Relaxed structures: Pnma Ir2Si(010) on Fm-3m SrO(100)

2 cells of Ir2Si(010) on 6 of SrO(100), with [100] along [001]; the film is strained by +1.0% and −2.2% in the plane and +0.6% along its normal. The learned potential PET-MAD placed the film on the substrate, for up to three pairs of terminations. DFT then relaxed up to 6 Å on each side of the interface, with the rest of the substrate held and the rest of the film rigid, and the same atoms of each slab alone.

The interface (48 Ir, 42 O, 24 Si and 42 Sr atoms), relaxed in r2SCAN+rVV10:
156
Lattice="3.6408 3.6408 0 -10.9224 10.9224 0 0 0 43.2" pbc="T T F"
Sr 0 0 7.362
Sr -3.641 3.641 7.362
Sr 0 3.641 7.362
O -1.821 5.457 7.432
O 1.819 5.457 7.432
Sr -7.282 7.282 7.362
Sr -3.641 7.282 7.362
O -5.462 9.098 7.432
O -1.821 9.098 7.432
Sr -7.282 10.922 7.362
O -9.103 12.738 7.432
O -5.462 12.738 7.432
O -0.001 0.001 9.913
Sr -1.82 1.822 9.912
Sr 1.821 1.822 9.912
O -3.642 3.642 9.913
O -0.001 3.642 9.913
Sr -5.461 5.463 9.912
Sr -1.82 5.463 9.912
O -7.283 7.283 9.913
O -3.642 7.283 9.913
Sr -9.102 9.104 9.912
Sr -5.461 9.104 9.912
O -7.283 10.924 9.913
Sr 0 0 12.493
O -1.82 1.82 12.493
O 1.82 1.82 12.493
Sr -3.641 3.641 12.493
Sr 0 3.641 12.493
O -5.461 5.461 12.493
O -1.82 5.461 12.493
Sr -7.282 7.282 12.493
Sr -3.641 7.282 12.493
O -9.102 9.102 12.493
O -5.461 9.102 12.493
Sr -7.282 10.922 12.493
O 0 0 15.067
Sr -1.82 1.82 15.067
Sr 1.82 1.82 15.067
O -3.641 3.641 15.067
O 0 3.641 15.067
Sr -5.461 5.461 15.067
Sr -1.82 5.461 15.067
O -7.282 7.282 15.067
O -3.641 7.282 15.067
Sr -9.102 9.102 15.067
Sr -5.461 9.102 15.067
O -7.282 10.922 15.067
Sr 0 0 17.642
O -1.82 1.82 17.642
O 1.82 1.82 17.642
Sr -3.641 3.641 17.642
Sr 0 3.641 17.642
O -5.461 5.461 17.642
O -1.82 5.461 17.642
Sr -7.282 7.282 17.642
Sr -3.641 7.282 17.642
O -9.102 9.102 17.642
O -5.461 9.102 17.642
Sr -7.282 10.922 17.642
Sr -1.782 1.791 20.19
O -0.033 3.686 20.218
Sr -1.804 5.443 20.238
O -7.234 7.247 20.218
Sr -9.107 9.119 20.182
Sr -5.488 9.138 20.191
Sr -1.836 9.116 20.238
O -10.913 10.927 20.169
O -7.275 10.93 20.169
Sr -9.083 12.735 20.181
O -3.678 3.679 20.315
O -3.6 7.241 20.315
O -1.76 1.806 22.574
O -9.112 9.162 22.603
O -5.47 9.157 22.575
O -9.037 12.728 22.603
Sr -10.882 10.904 22.791
Sr -7.296 10.959 22.791
Sr 0.178 3.476 22.881
Sr 0.165 7.094 22.876
Sr -3.824 7.441 22.878
Sr -7.442 7.456 22.882
O -1.806 5.448 23.175
O -5.466 5.467 23.175
Si -1.825 5.413 24.898
Si -1.86 9.087 24.898
Ir -3.64 4.092 25.843
Ir 0.291 4.769 25.79
Ir -3.178 7.272 25.843
Ir -6.141 7.562 25.791
Si -0.011 0.189 25.913
Ir 1.839 2.22 25.868
Ir -1.004 2.386 25.891
Ir -8.689 9.108 25.869
Ir -4.881 9.906 25.89
Si -7.078 10.898 25.913
Ir -9.415 11.1 27.729
Ir -7.09 12.416 27.729
Si 0.475 2.503 27.798
Ir -1.486 4.218 27.757
Si 0.629 6.024 27.755
Si -4.883 7.896 27.756
Ir -3.05 9.424 27.757
Si -4.764 11.384 27.798
Ir 2.312 4.033 27.922
Ir -6.875 9.58 27.922
Ir -3.907 5.653 27.953
Ir -1.614 7.001 27.952
Ir 1.964 2.03 29.816
Ir -0.87 2.291 29.792
Ir 0.408 4.622 29.775
Si -5.327 5.392 29.828
Si -1.877 5.582 29.829
Ir -6.286 7.676 29.775
Ir -8.878 9.232 29.815
Ir -4.978 10.039 29.791
Si -10.747 10.884 29.792
Si -7.305 11.084 29.793
Ir -3.383 3.762 29.869
Ir -3.504 7.526 29.869
Si 0.502 2.479 31.809
Ir 2.34 4.04 31.799
Ir -1.411 4.147 31.8
Ir -3.955 5.651 31.828
Si 0.673 5.946 31.809
Ir -1.616 6.954 31.831
Si -4.959 7.94 31.809
Ir -3.121 9.501 31.799
Ir -6.873 9.609 31.8
Ir -9.416 11.112 31.828
Si -4.789 11.407 31.809
Ir -7.077 12.415 31.831
Ir 1.915 2.079 33.774
Ir -0.875 2.274 33.801
Ir -3.366 3.718 33.776
Ir 0.468 4.57 33.801
Si -5.336 5.428 33.835
Si -1.839 5.569 33.834
Ir -3.546 7.54 33.774
Ir -6.336 7.735 33.801
Ir -8.827 9.179 33.776
Ir -4.993 10.031 33.801
Si -10.798 10.89 33.835
Si -7.3 11.03 33.834
Ir -3.977 5.635 35.749
Ir -1.628 6.927 35.746
Ir -9.438 11.096 35.749
Ir -7.089 12.388 35.746
Si 0.526 2.401 35.844
Ir 2.322 4.036 35.757
Ir -1.405 4.126 35.757
Si 0.601 5.968 35.844
Si -4.936 7.863 35.844
Ir -3.139 9.497 35.757
Ir -6.866 9.588 35.757
Si -4.861 11.429 35.844

The strained slab of Pnma Ir2Si(010) alone (48 Ir and 24 Si atoms), relaxed in r2SCAN+rVV10:
72
Lattice="3.6408 3.6408 0 -10.9224 10.9224 0 0 0 24" pbc="T T F"
Si -5.302 5.55 6.956
Si -1.71 5.599 6.956
Si -10.764 11.011 6.956
Si -7.171 11.06 6.956
Ir 2.033 2.089 7.068
Ir -0.788 2.295 7.057
Ir -3.351 3.832 7.068
Ir 0.496 4.653 7.057
Ir -3.429 7.551 7.068
Ir -6.249 7.756 7.057
Ir -8.812 9.294 7.068
Ir -4.966 10.114 7.057
Si 0.551 2.531 8.979
Ir 2.389 4.045 9.045
Ir -1.396 4.189 9.046
Ir -3.907 5.676 8.997
Si 0.732 5.991 8.979
Ir -1.585 6.994 8.997
Si -4.91 7.992 8.979
Ir -3.072 9.506 9.045
Ir -6.857 9.65 9.045
Ir -9.369 11.137 8.997
Si -4.729 11.452 8.979
Ir -7.046 12.455 8.997
Ir 2.001 2.065 11.014
Ir -0.811 2.269 10.983
Ir -3.376 3.8 11.014
Ir 0.469 4.63 10.983
Si -5.271 5.429 10.992
Si -1.832 5.631 10.993
Ir -3.46 7.526 11.014
Ir -6.272 7.73 10.983
Ir -8.837 9.261 11.014
Ir -4.992 10.091 10.983
Si -10.732 10.89 10.992
Si -7.293 11.092 10.993
Si 0.529 2.499 12.995
Ir 2.367 4.06 12.985
Ir -1.385 4.167 12.986
Ir -3.928 5.67 13.014
Si 0.699 5.966 12.995
Ir -1.589 6.974 13.017
Si -4.932 7.96 12.995
Ir -3.094 9.521 12.985
Ir -6.846 9.629 12.986
Ir -9.389 11.132 13.014
Si -4.762 11.427 12.995
Ir -7.05 12.435 13.017
Ir 1.942 2.099 14.96
Ir -0.848 2.294 14.987
Ir -3.339 3.738 14.962
Ir 0.495 4.59 14.987
Si -5.31 5.448 15.021
Si -1.812 5.589 15.02
Ir -3.519 7.56 14.96
Ir -6.309 7.755 14.987
Ir -8.8 9.199 14.962
Ir -4.966 10.051 14.987
Si -10.771 10.91 15.021
Si -7.273 11.05 15.02
Ir -1.379 4.146 16.943
Ir 2.349 4.056 16.943
Ir -3.95 5.655 16.935
Ir -1.601 6.947 16.932
Ir -3.112 9.517 16.943
Ir -6.84 9.607 16.943
Ir -9.412 11.116 16.935
Ir -7.062 12.408 16.932
Si 0.552 2.421 17.03
Si 0.627 5.988 17.03
Si -4.909 7.883 17.03
Si -4.834 11.449 17.03
